Relaxed point defects in WS2As2 (Pc)

Each is one defect in a periodic cell, named by the atoms that it adds and removes. Nearby atoms may have rearranged, and its site needn't be the most stable one. Unless it was free, the lattice is the bulk crystal's, which may come from another functional.

Ge in place of one As atom (As31GeS32W16, charge +1), relaxed in r2SCAN+rVV10:
80
Lattice="11.5632 0 -0.0302 0 -12.0288 0 3.4183 0 -12.0243" pbc="T T T"
W 3.431 0 -12.015
As 6.46 -7.316 -11.7
As 3.589 -4.857 -11.716
As 12.217 -7.126 -11.562
S 5.209 -10.474 -11.521
As 9.263 -4.79 -11.479
S 5.21 -1.564 -11.525
W 11.895 -12.025 -11.295
S 13.673 -10.46 -10.793
S 13.671 -1.558 -10.794
W 8.794 -0.004 -10.541
S 10.569 -10.463 -10.046
S 10.573 -1.561 -10.046
W 5.682 -0.003 -9.771
S 7.466 -10.486 -9.291
As 3.277 -4.664 -9.278
S 7.464 -1.566 -9.287
As 6.192 -7.457 -9.239
As 11.888 -7.025 -9.115
W 2.58 -12.026 -9.008
As 8.821 -4.947 -9.036
As 8.56 -7.335 -8.563
As 2.753 -7.035 -8.583
Ge 5.571 -5.178 -8.574
S 4.357 -10.463 -8.518
As 11.246 -4.68 -8.516
S 4.361 -1.554 -8.512
W 11.044 -12.027 -8.289
S 12.819 -10.46 -7.79
S 12.822 -1.561 -7.784
W 7.938 -0.001 -7.531
S 9.717 -10.469 -7.038
S 9.717 -1.562 -7.038
W 4.829 -12.022 -6.761
S 6.609 -10.465 -6.282
S 6.61 -1.555 -6.28
As 5.308 -4.777 -6.153
As 8.153 -7.291 -6.095
As 2.374 -7.09 -6.137
As 10.981 -4.808 -6.051
W 1.726 -12.021 -6.002
As 10.568 -7.203 -5.6
As 4.769 -7.141 -5.576
As 7.692 -4.908 -5.591
S 3.503 -10.461 -5.511
As 1.838 -4.747 -5.547
S 3.503 -1.555 -5.508
W 10.187 -12.026 -5.28
S 11.963 -10.458 -4.78
S 11.966 -1.555 -4.78
W 7.081 -12.025 -4.525
S 8.859 -10.464 -4.032
S 8.859 -1.561 -4.033
W 3.974 -12.02 -3.757
S 5.755 -10.464 -3.276
S 5.75 -1.557 -3.276
As 10.175 -7.217 -3.143
As 4.392 -7.145 -3.107
As 1.468 -4.826 -3.081
As 7.293 -4.821 -3.144
W 0.869 -12.021 -2.994
As 1.018 -7.212 -2.611
As 9.686 -4.844 -2.639
S 2.648 -10.457 -2.502
As 6.775 -7.163 -2.51
As 3.861 -4.792 -2.504
S 2.647 -1.549 -2.507
W 9.33 0.001 -2.276
S 11.106 -10.465 -1.773
S 11.109 -1.563 -1.777
W 6.227 -12.024 -1.521
S 8.007 -10.461 -1.027
S 8.002 -1.56 -1.028
W 3.119 -12.025 -0.752
S 4.9 -10.464 -0.268
S 4.897 -1.556 -0.275
As 0.614 -7.249 -0.15
As 9.327 -4.792 -0.185
As 6.397 -7.144 -0.045
As 3.463 -4.913 -0.042

Ge in place of one As atom (As31GeS32W16, atomic moments summing to 0.6 μB), loosely relaxed in r2SCAN+rVV10:
80
Lattice="11.5632 0 -0.0302 0 -12.0288 0 3.4183 0 -12.0243" pbc="T T T"
W 3.433 -0.001 -12.016
As 6.46 -7.276 -11.653
As 3.575 -4.837 -11.673
As 12.22 -7.155 -11.574
S 5.21 -10.472 -11.523
As 9.293 -4.815 -11.51
S 5.212 -1.565 -11.524
W 11.896 -12.027 -11.296
S 13.674 -10.462 -10.794
S 13.672 -1.561 -10.795
W 8.793 -0.004 -10.541
S 10.569 -10.465 -10.046
S 10.572 -1.565 -10.047
W 5.684 -0.001 -9.77
S 7.467 -10.478 -9.292
S 7.462 -1.566 -9.288
As 6.147 -7.336 -9.19
As 3.238 -4.722 -9.227
As 11.888 -7.105 -9.115
As 8.881 -4.9 -9.053
W 2.581 0.001 -9.009
As 8.531 -7.286 -8.573
As 2.742 -7.073 -8.602
Ge 5.623 -4.994 -8.594
S 4.357 -10.462 -8.518
As 11.305 -4.762 -8.549
S 4.361 -1.557 -8.515
W 11.043 -0.001 -8.29
S 12.819 -10.464 -7.79
S 12.823 -1.565 -7.786
W 7.937 0 -7.533
S 9.717 -10.468 -7.04
S 9.715 -1.564 -7.04
W 4.829 -12.025 -6.764
S 6.609 -10.464 -6.283
S 6.609 -1.557 -6.283
As 8.138 -7.239 -6.105
As 2.368 -7.127 -6.145
As 5.286 -4.79 -6.124
As 11.007 -4.822 -6.08
W 1.726 -12.026 -6.003
As 10.545 -7.199 -5.598
As 4.761 -7.141 -5.579
As 7.666 -4.869 -5.566
As 1.857 -4.782 -5.564
S 3.503 -10.466 -5.512
S 3.504 -1.56 -5.511
W 10.187 0.001 -5.282
S 11.964 -10.461 -4.782
S 11.965 -1.559 -4.781
W 7.081 0.001 -4.527
S 8.859 -10.466 -4.034
S 8.86 -1.564 -4.035
W 3.974 -12.025 -3.759
S 5.755 -10.468 -3.278
S 5.751 -1.561 -3.277
As 4.379 -7.167 -3.106
As 10.165 -7.209 -3.139
As 1.476 -4.834 -3.1
As 7.277 -4.826 -3.115
W 0.87 -12.024 -2.996
As 1.004 -7.204 -2.596
As 9.668 -4.85 -2.606
S 2.648 -10.46 -2.505
As 6.771 -7.178 -2.531
As 3.871 -4.817 -2.531
S 2.647 -1.553 -2.507
W 9.331 -0.001 -2.277
S 11.107 -10.466 -1.775
S 11.11 -1.566 -1.777
W 6.227 -12.026 -1.523
S 8.007 -10.464 -1.028
S 8.003 -1.563 -1.028
W 3.119 -12.026 -0.753
S 4.899 -10.465 -0.269
S 4.898 -1.558 -0.275
As 9.318 -4.814 -0.152
As 0.625 -7.219 -0.131
As 6.406 -7.164 -0.065
As 3.487 -4.888 -0.064
